Relaxed surfaces of CuAl2 (I4/mcm)

Miller indices refer to the conventional cell with roughly a = 6.1 Å, c = 4.9 Å. A slab's termination, or an adsorbate's site, needn't be the most stable one. Unless it was free, the lattice is the bulk crystal's, which may come from another functional.

A (100) slab (24 Al and 12 Cu atoms), relaxed in r2SCAN:
36
Lattice="4.8046 0 0 0 11.9941 0 0 0 23.1356" pbc="T T F"
Cu 1.204 0.059 7.395
Cu 3.601 0.059 7.395
Al 2.402 2.196 8.069
Al 0 9.92 8.088
Al 0 4.066 8.188
Al 2.402 7.884 8.174
Al 2.402 5.086 8.915
Al 0 6.909 8.897
Al 0 1.112 9.225
Al 2.402 10.895 9.174
Cu 1.194 8.939 10.141
Cu 3.611 8.939 10.141
Cu 1.21 3.062 10.179
Cu 3.594 3.062 10.179
Al 2.402 0.971 10.965
Al 0 5.111 10.972
Al 2.402 6.913 10.96
Al 0 10.989 10.962
Al 0 2.027 12.171
Al 2.402 4.003 12.174
Al 0 8.079 12.176
Al 2.402 9.881 12.164
Cu 1.209 6.054 12.995
Cu 3.596 6.054 12.995
Cu 1.192 11.93 12.956
Cu 3.613 11.93 12.956
Al 2.402 1.887 13.911
Al 0 4.098 13.962
Al 2.402 8.084 14.239
Al 0 9.906 14.221
Al 2.402 10.927 14.948
Al 2.402 5.073 15.048
Al 0 7.109 14.962
Al 0 0.802 15.067
Cu 1.199 2.939 15.74
Cu 3.606 2.939 15.74

A (100) slab with OH added as an adsorbate (48 Al, 24 Cu, 1 H and 1 O atoms), relaxed in r2SCAN with the first 36 atoms held:
74
Lattice="9.6093 0 0 0 11.9941 0 0 0 23.1356" pbc="T T F"
Cu 1.204 0.059 6.145
Cu 3.601 0.059 6.145
Cu 6.008 0.059 6.145
Cu 8.406 0.059 6.145
Al 2.402 2.196 6.819
Al 7.207 2.196 6.819
Al 0 9.92 6.838
Al 4.805 9.92 6.838
Al 0 4.066 6.938
Al 4.805 4.066 6.938
Al 2.402 7.884 6.924
Al 7.207 7.884 6.924
Al 0 6.909 7.647
Al 4.805 6.909 7.647
Al 2.402 5.086 7.665
Al 7.207 5.086 7.665
Al 2.402 10.895 7.924
Al 7.207 10.895 7.924
Al 0 1.112 7.975
Al 4.805 1.112 7.975
Cu 1.21 3.062 8.929
Cu 3.594 3.062 8.929
Cu 6.015 3.062 8.929
Cu 8.399 3.062 8.929
Cu 1.194 8.939 8.891
Cu 3.611 8.939 8.891
Cu 5.998 8.939 8.891
Cu 8.416 8.939 8.891
Al 2.402 0.971 9.715
Al 7.207 0.971 9.715
Al 0 5.111 9.722
Al 4.805 5.111 9.722
Al 2.402 6.913 9.71
Al 7.207 6.913 9.71
Al 0 10.989 9.712
Al 4.805 10.989 9.712
Al -0.001 1.978 10.875
Al 4.807 2.049 10.936
Al 2.419 4.048 10.892
Al 7.199 4.048 10.884
Al 0 8.051 10.891
Al 4.802 8.062 10.892
Al 7.233 9.836 10.94
Al 2.395 9.938 10.85
Cu 1.184 11.925 11.69
Cu 3.615 11.948 11.663
Cu 6.002 11.918 11.691
Cu 8.412 11.917 11.678
Cu 1.206 6.038 11.763
Cu 8.415 6.047 11.809
Cu 3.577 6.077 11.845
Cu 6.008 6.059 11.766
Al 2.396 1.895 12.572
Al 7.21 1.883 12.602
Al 9.606 3.999 12.634
Al 4.724 4.146 12.791
Al 2.432 8.182 12.804
Al 0.06 9.852 12.907
Al 4.798 9.957 12.886
Al 7.343 8.051 13.066
Al 4.848 7.323 13.621
Al 7.198 4.878 13.687
Al 0.138 7.128 13.741
Al 7.233 10.892 13.67
Al 2.413 11.008 13.694
Al 9.575 0.64 13.838
Al 4.776 0.739 13.806
Al 2.237 4.999 13.881
Cu 1.154 2.769 14.442
Cu 8.401 2.836 14.467
Cu 3.549 2.89 14.484
Cu 5.958 2.85 14.454
O 1.178 6.164 14.979
H 0.814 5.776 15.784

A (100) slab with O2H added as an adsorbate (48 Al, 24 Cu, 1 H and 2 O atoms), relaxed in r2SCAN with the first 36 atoms held:
75
Lattice="9.6093 0 0 0 11.9941 0 0 0 23.1356" pbc="T T F"
Cu 1.204 0.059 6.145
Cu 3.601 0.059 6.145
Cu 6.008 0.059 6.145
Cu 8.406 0.059 6.145
Al 2.402 2.196 6.819
Al 7.207 2.196 6.819
Al 0 9.92 6.838
Al 4.805 9.92 6.838
Al 0 4.066 6.938
Al 4.805 4.066 6.938
Al 2.402 7.884 6.924
Al 7.207 7.884 6.924
Al 0 6.909 7.647
Al 4.805 6.909 7.647
Al 2.402 5.086 7.665
Al 7.207 5.086 7.665
Al 2.402 10.895 7.924
Al 7.207 10.895 7.924
Al 0 1.112 7.975
Al 4.805 1.112 7.975
Cu 1.21 3.062 8.929
Cu 3.594 3.062 8.929
Cu 6.015 3.062 8.929
Cu 8.399 3.062 8.929
Cu 1.194 8.939 8.891
Cu 3.611 8.939 8.891
Cu 5.998 8.939 8.891
Cu 8.416 8.939 8.891
Al 2.402 0.971 9.715
Al 7.207 0.971 9.715
Al 0 5.111 9.722
Al 4.805 5.111 9.722
Al 2.402 6.913 9.71
Al 7.207 6.913 9.71
Al 0 10.989 9.712
Al 4.805 10.989 9.712
Al 0.002 2.009 10.894
Al 4.803 1.993 10.887
Al 2.394 4.065 10.866
Al 7.213 4.063 10.865
Al 4.805 8.05 10.885
Al 9.608 8.038 10.883
Al 2.38 9.873 10.901
Al 7.225 9.901 10.88
Cu 1.19 11.928 11.68
Cu 3.607 11.918 11.675
Cu 5.998 11.928 11.672
Cu 8.421 11.933 11.684
Cu 3.6 6.047 11.784
Cu 6.01 6.046 11.796
Cu 8.408 6.056 11.835
Cu 1.197 6.059 11.853
Al 2.403 1.892 12.562
Al 7.208 1.895 12.561
Al 0 4.031 12.709
Al 4.808 4.034 12.696
Al 2.341 8.104 12.938
Al 7.239 8.127 12.868
Al 4.804 9.933 12.863
Al 9.598 9.865 12.858
Al 4.8 7.315 13.614
Al 2.416 4.775 13.657
Al 7.203 4.778 13.667
Al 2.389 10.936 13.681
Al 7.211 10.96 13.683
Al 4.802 0.64 13.826
Al 9.581 7.215 13.821
Al 0.004 0.604 13.86
Cu 8.425 2.748 14.469
Cu 1.189 2.75 14.467
Cu 3.621 2.766 14.468
Cu 5.994 2.766 14.47
O 9.288 6.32 15.34
O 0.012 7.631 15.994
H 8.755 7.881 16.349

A (100) slab with O2H added as an adsorbate (48 Al, 24 Cu, 1 H and 2 O atoms), relaxed in r2SCAN with the first 36 atoms held:
75
Lattice="9.6093 0 0 0 11.9941 0 0 0 23.1356" pbc="T T F"
Cu 1.204 0.059 6.145
Cu 3.601 0.059 6.145
Cu 6.008 0.059 6.145
Cu 8.406 0.059 6.145
Al 2.402 2.196 6.819
Al 7.207 2.196 6.819
Al 0 9.92 6.838
Al 4.805 9.92 6.838
Al 0 4.066 6.938
Al 4.805 4.066 6.938
Al 2.402 7.884 6.924
Al 7.207 7.884 6.924
Al 0 6.909 7.647
Al 4.805 6.909 7.647
Al 2.402 5.086 7.665
Al 7.207 5.086 7.665
Al 2.402 10.895 7.924
Al 7.207 10.895 7.924
Al 0 1.112 7.975
Al 4.805 1.112 7.975
Cu 1.21 3.062 8.929
Cu 3.594 3.062 8.929
Cu 6.015 3.062 8.929
Cu 8.399 3.062 8.929
Cu 1.194 8.939 8.891
Cu 3.611 8.939 8.891
Cu 5.998 8.939 8.891
Cu 8.416 8.939 8.891
Al 2.402 0.971 9.715
Al 7.207 0.971 9.715
Al 0 5.111 9.722
Al 4.805 5.111 9.722
Al 2.402 6.913 9.71
Al 7.207 6.913 9.71
Al 0 10.989 9.712
Al 4.805 10.989 9.712
Al 2.405 9.966 10.816
Al 4.799 1.986 10.872
Al 9.608 1.984 10.873
Al 2.405 4.013 10.936
Al 7.198 4.042 10.893
Al 0.013 8.051 10.914
Al 4.804 8.058 10.88
Al 7.198 9.832 10.95
Cu 8.407 6.056 11.735
Cu 1.177 11.925 11.682
Cu 3.611 11.933 11.691
Cu 5.992 11.914 11.714
Cu 8.404 11.92 11.698
Cu 1.217 6.015 11.802
Cu 3.585 6.062 11.822
Cu 6.001 6.068 11.79
Al 2.386 1.874 12.616
Al 7.183 1.887 12.622
Al 0.009 4.038 12.645
Al 4.773 4.044 12.622
Al 2.362 8.205 12.724
Al 4.786 9.906 12.887
Al 9.597 9.902 12.95
Al 7.208 8.057 13.045
Al 7.237 5.038 13.742
Al 0.005 7.142 13.714
Al 4.777 7.285 13.68
Al 2.393 10.94 13.67
Al 7.199 10.897 13.687
Al 4.767 0.835 13.782
Al 9.603 0.804 13.767
Al 2.428 5.653 14.115
Cu 8.377 2.925 14.447
Cu 5.985 2.961 14.441
Cu 1.139 2.851 14.522
Cu 3.603 2.908 14.508
O 2.324 4.234 15.115
O 3.792 6.552 15.056
H 4.133 6.106 15.84

A (100) slab with O2H added as an adsorbate (48 Al, 24 Cu, 1 H and 2 O atoms), relaxed in r2SCAN with the first 36 atoms held:
75
Lattice="9.6093 0 0 0 11.9941 0 0 0 23.1356" pbc="T T F"
Cu 1.204 0.059 6.145
Cu 3.601 0.059 6.145
Cu 6.008 0.059 6.145
Cu 8.406 0.059 6.145
Al 2.402 2.196 6.819
Al 7.207 2.196 6.819
Al 0 9.92 6.838
Al 4.805 9.92 6.838
Al 0 4.066 6.938
Al 4.805 4.066 6.938
Al 2.402 7.884 6.924
Al 7.207 7.884 6.924
Al 0 6.909 7.647
Al 4.805 6.909 7.647
Al 2.402 5.086 7.665
Al 7.207 5.086 7.665
Al 2.402 10.895 7.924
Al 7.207 10.895 7.924
Al 0 1.112 7.975
Al 4.805 1.112 7.975
Cu 1.21 3.062 8.929
Cu 3.594 3.062 8.929
Cu 6.015 3.062 8.929
Cu 8.399 3.062 8.929
Cu 1.194 8.939 8.891
Cu 3.611 8.939 8.891
Cu 5.998 8.939 8.891
Cu 8.416 8.939 8.891
Al 2.402 0.971 9.715
Al 7.207 0.971 9.715
Al 0 5.111 9.722
Al 4.805 5.111 9.722
Al 2.402 6.913 9.71
Al 7.207 6.913 9.71
Al 0 10.989 9.712
Al 4.805 10.989 9.712
Al 4.841 1.908 10.834
Al 2.362 4.18 10.785
Al 2.409 10.035 10.799
Al 9.583 2.038 10.929
Al 7.231 4.052 10.887
Al 4.819 8.036 10.898
Al 9.597 8.077 10.896
Al 7.197 9.763 10.955
Cu 1.214 0.008 11.736
Cu 3.597 6.023 11.738
Cu 6.021 11.844 11.683
Cu 8.433 11.848 11.698
Cu 5.973 6.005 11.847
Cu 1.198 6.095 11.846
Cu 3.634 11.933 11.813
Cu 8.4 6.091 11.896
Al 2.428 2.084 12.297
Al 7.195 1.842 12.551
Al 4.757 3.921 12.619
Al 2.404 8.129 12.57
Al 0.171 4.131 12.853
Al 0.346 10.011 12.945
Al 4.601 9.844 12.971
Al 6.975 7.974 13.112
Al 7.198 4.753 13.644
Al 9.583 7.402 13.747
Al 7.258 10.676 13.666
Al 9.401 0.557 13.934
Al 4.543 7.032 13.874
Al 5.091 0.436 13.97
Al 2.594 4.876 14.024
Al 2.415 0.109 14.135
Cu 3.647 2.437 14.364
Cu 1.262 2.555 14.407
Cu 6.005 2.75 14.442
Cu 8.458 2.787 14.415
O 3.479 6.105 14.891
O 0.386 6.779 15.297
H 1.237 6.963 15.703
